Relaxed structures: P212121 ZnO2H2(101) on P63mc ZnO(10-10)

1 cell of ZnO2H2(101) on 3 of ZnO(10-10), with [010] along [0001]; the film is strained by +2.8% and +0.0% in the plane and −0.9% along its normal. The learned potential PET-MAD placed the film on the substrate, for up to three pairs of terminations. DFT then relaxed up to 6 Å on each side of the interface, with the rest of the substrate held and the rest of the film rigid, and the same atoms of each slab alone.

The interface (40 H, 88 O and 68 Zn atoms), relaxed in r2SCAN+rVV10:
196
Lattice="0 5.2019 0 -9.6961 0 0 0 0 56" pbc="T T F"
O -8.083 3.217 6.663
O -4.851 3.217 6.663
O -1.619 3.217 6.663
Zn -8.087 5.027 6.987
Zn -4.855 5.027 6.987
Zn -1.623 5.027 6.987
Zn -6.467 2.608 7.465
Zn -3.235 2.608 7.465
Zn -0.003 2.608 7.465
O -6.471 0.644 7.592
O -3.239 0.644 7.592
O -0.007 0.644 7.592
O -6.465 3.235 9.421
O -3.233 3.235 9.421
O -0.001 3.235 9.421
Zn -6.465 5.194 9.494
Zn -3.233 5.194 9.494
Zn -0.001 5.194 9.494
Zn -8.081 2.624 10.339
Zn -4.849 2.624 10.339
Zn -1.617 2.624 10.339
O -8.081 0.644 10.37
O -4.849 0.644 10.37
O -1.617 0.644 10.37
Zn -8.08 0.002 12.225
Zn -4.848 0.002 12.225
Zn -1.616 0.002 12.225
O -8.08 3.228 12.225
O -4.848 3.228 12.225
O -1.616 3.228 12.225
O -6.464 0.627 13.158
O -3.232 0.627 13.158
O 0 0.627 13.158
Zn -6.464 2.603 13.158
Zn -3.232 2.603 13.158
Zn 0 2.603 13.158
Zn -6.464 0.002 15.024
Zn -3.232 0.002 15.024
Zn 0 0.002 15.024
O -6.464 3.228 15.024
O -3.232 3.228 15.024
O 0 3.228 15.024
O -8.08 0.627 15.957
O -4.848 0.627 15.957
O -1.616 0.627 15.957
Zn -8.08 2.603 15.957
Zn -4.848 2.603 15.957
Zn -1.616 2.603 15.957
Zn -8.08 0.002 17.823
Zn -4.848 0.002 17.823
Zn -1.616 0.002 17.823
O -8.08 3.228 17.823
O -4.848 3.228 17.823
O -1.616 3.228 17.823
O -6.464 0.627 18.756
O -3.232 0.627 18.756
O 0 0.627 18.756
Zn -6.464 2.603 18.756
Zn -3.232 2.603 18.756
Zn 0 2.603 18.756
Zn -6.464 0.002 20.622
Zn -3.232 0.002 20.622
Zn 0 0.002 20.622
O -6.464 3.228 20.622
O -3.232 3.228 20.622
O 0 3.228 20.622
O -8.08 0.627 21.555
O -4.848 0.627 21.555
O -1.616 0.627 21.555
Zn -8.08 2.603 21.555
Zn -4.848 2.603 21.555
Zn -1.616 2.603 21.555
Zn -8.105 0.014 23.422
Zn -4.837 0.029 23.433
Zn -1.606 0.018 23.418
O -8.091 3.241 23.416
O -1.58 3.248 23.412
O -4.814 3.252 23.415
O -6.482 0.646 24.311
O -3.207 0.664 24.344
Zn -6.45 2.613 24.292
Zn -3.194 2.634 24.336
O -0.014 0.645 24.393
Zn -9.688 2.623 24.376
O -6.436 3.257 26.147
Zn -6.489 0.029 26.194
Zn -3.231 0.077 26.232
O -3.113 3.308 26.198
Zn -0.025 0.035 26.263
O -9.651 3.251 26.261
O -4.866 0.7 26.996
Zn -4.785 2.619 26.977
Zn -7.983 2.495 27.053
O -8.108 0.589 27.186
Zn -1.563 2.681 27.174
O -1.641 0.715 27.261
H -8.053 4.51 28.247
H -5.531 0.796 28.47
O -7.89 3.643 28.73
O -4.547 3.25 28.839
H -3.908 3.972 28.8
H -8.842 0.786 29.036
Zn -1.556 0.36 29.175
O -1.377 3.519 29.181
O -5.957 0.795 29.371
Zn -6.17 4.12 29.629
O -9.489 1.003 29.732
H -2.033 2.973 29.673
Zn -9.27 2.932 29.963
O -2.756 1.349 30.39
Zn -4.734 1.677 30.589
H -2.448 1.385 31.317
O -5.854 3.179 31.309
H -7.474 3.135 31.55
O -8.461 3.187 31.692
H -5.448 3.919 31.814
O -5.161 0.436 32.138
H -1.168 4.487 32.105
H -6.087 0.665 32.364
H -8.168 1.608 32.53
O -0.945 4.608 33.036
O -7.754 0.95 33.127
Zn -8.667 4.46 33.149
H -1.751 0.979 33.315
O -2.446 1.669 33.28
Zn -4.151 0.739 33.736
Zn -1.955 3.338 34.152
O -3.668 4.237 34.547
H -4.359 3.542 34.573
Zn -7.137 1.864 34.751
O -5.192 1.982 34.838
O -8.106 3.552 34.806
H -7.793 4.249 35.427
H -9.651 3.283 35.493
H -4.974 1.86 35.8
O -0.895 3.204 35.792
O -7.556 0.615 36.212
H -3.466 4.49 36.22
H -8.485 0.769 36.52
H -0.738 1.665 36.608
O -0.355 0.971 37.199
O -3.245 4.598 37.183
Zn -1.288 4.459 37.253
H -4.067 0.925 37.451
O -4.772 1.621 37.468
Zn -6.495 0.739 37.847
Zn -4.298 3.338 38.264
H -6.703 3.542 38.684
O -6.012 4.237 38.658
Zn -9.481 1.864 38.862
O -7.536 1.982 38.949
O -0.754 3.552 38.917
H -0.441 4.249 39.538
H -2.299 3.283 39.605
H -7.317 1.86 39.911
O -3.239 3.204 39.903
O -0.203 0.615 40.323
H -5.809 4.49 40.331
H -1.132 0.769 40.631
H -3.082 1.665 40.719
O -2.698 0.971 41.31
O -5.589 4.598 41.294
Zn -3.632 4.459 41.364
H -6.41 0.925 41.562
O -7.115 1.621 41.579
Zn -8.838 0.739 41.958
Zn -6.642 3.338 42.374
H -9.046 3.542 42.795
O -8.355 4.237 42.77
Zn -2.172 1.845 42.998
O -3.073 3.566 43.02
O -0.202 1.958 43.078
H -2.736 4.255 43.636
H -4.677 3.298 43.749
H -0.001 1.773 44.02
O -5.616 3.184 44.019
H -8.097 4.516 44.409
O -2.572 0.63 44.48
H -3.522 0.72 44.766
H -5.423 1.562 44.88
O -7.95 4.575 45.391
O -5.047 0.878 45.47
Zn -5.955 4.358 45.575
H -8.786 0.907 45.746
O -9.519 1.561 45.773
Zn -9.229 3.393 46.116
Zn -1.603 0.717 46.173
O -1.049 4.202 46.869
H -1.73 3.526 47.083
Zn -4.647 1.752 47.247
O -5.53 3.436 47.182
O -2.593 1.942 47.303
H -5.219 4.152 47.815
H -2.459 1.661 48.216
O -4.782 0.351 48.509
H -5.338 0.561 49.261

The strained slab of P212121 ZnO2H2(101) alone (40 H, 40 O and 20 Zn atoms), relaxed in r2SCAN+rVV10:
100
Lattice="0 5.2019 0 -9.6961 0 0 0 0 35.84" pbc="T T F"
H -5.428 3.174 6.71
O -5.976 2.963 7.469
H -8.291 4.294 7.772
H -5.528 1.551 8.169
Zn -6.108 4.356 8.742
O -8.16 4.555 8.693
O -5.223 0.84 8.806
H -9.028 0.924 8.921
O -0.013 1.599 9.139
Zn -9.156 3.324 9.811
Zn -1.543 0.792 9.866
H -1.974 3.512 10.239
O -1.243 4.168 10.199
Zn -4.808 1.769 10.412
O -5.708 3.49 10.519
O -2.814 1.979 10.594
H -5.335 4.182 11.104
H -7.239 3.329 11.221
O -8.187 3.239 11.51
H -2.66 1.913 11.574
O -5.152 0.589 11.962
H -1.065 4.385 11.965
H -6.09 0.696 12.237
H -8.021 1.661 12.351
O -0.865 4.562 12.909
O -7.693 0.969 12.969
Zn -8.59 4.449 12.99
H -1.707 0.935 13.201
O -2.4 1.632 13.22
Zn -4.128 0.743 13.604
Zn -1.932 3.343 14.02
H -4.336 3.547 14.441
O -3.645 4.242 14.415
Zn -7.114 1.869 14.619
O -5.169 1.986 14.706
O -8.083 3.557 14.674
H -7.77 4.254 15.295
H -9.628 3.287 15.361
H -4.951 1.865 15.668
O -0.872 3.209 15.66
O -7.533 0.62 16.08
H -3.442 4.495 16.088
H -8.461 0.773 16.388
H -0.715 1.67 16.476
O -0.332 0.976 17.067
Zn -1.265 4.464 17.121
O -3.222 4.603 17.051
H -4.043 0.93 17.319
O -4.748 1.626 17.336
Zn -6.472 0.743 17.715
Zn -4.275 3.343 18.131
O -5.989 4.242 18.526
H -6.68 3.547 18.552
Zn -9.458 1.869 18.73
O -7.513 1.986 18.817
O -0.731 3.557 18.785
H -0.417 4.254 19.406
H -2.276 3.287 19.472
H -7.294 1.865 19.779
O -3.216 3.209 19.771
O -0.18 0.62 20.191
H -5.786 4.495 20.199
H -1.109 0.773 20.499
H -3.059 1.67 20.587
O -2.675 0.976 21.178
Zn -3.608 4.464 21.232
O -5.566 4.603 21.162
H -6.387 0.93 21.43
O -7.092 1.626 21.447
Zn -8.815 0.743 21.826
Zn -6.619 3.343 22.242
O -8.332 4.242 22.637
H -9.023 3.547 22.663
Zn -2.149 1.85 22.866
O -0.179 1.963 22.946
O -3.05 3.571 22.888
H -2.713 4.26 23.504
H -4.654 3.302 23.617
H -9.674 1.778 23.888
O -5.592 3.189 23.887
O -2.549 0.635 24.348
H -8.074 4.521 24.277
H -3.499 0.725 24.634
H -5.4 1.567 24.747
O -5.024 0.883 25.338
O -7.927 4.58 25.259
Zn -5.932 4.363 25.442
H -8.763 0.912 25.614
O -9.496 1.566 25.641
Zn -1.58 0.721 26.041
Zn -9.206 3.397 25.984
O -1.026 4.207 26.737
O -5.507 3.441 27.05
H -1.707 3.531 26.951
Zn -4.624 1.757 27.115
O -2.569 1.947 27.171
H -5.196 4.157 27.683
H -2.436 1.666 28.084
O -4.759 0.355 28.377
H -5.315 0.565 29.129
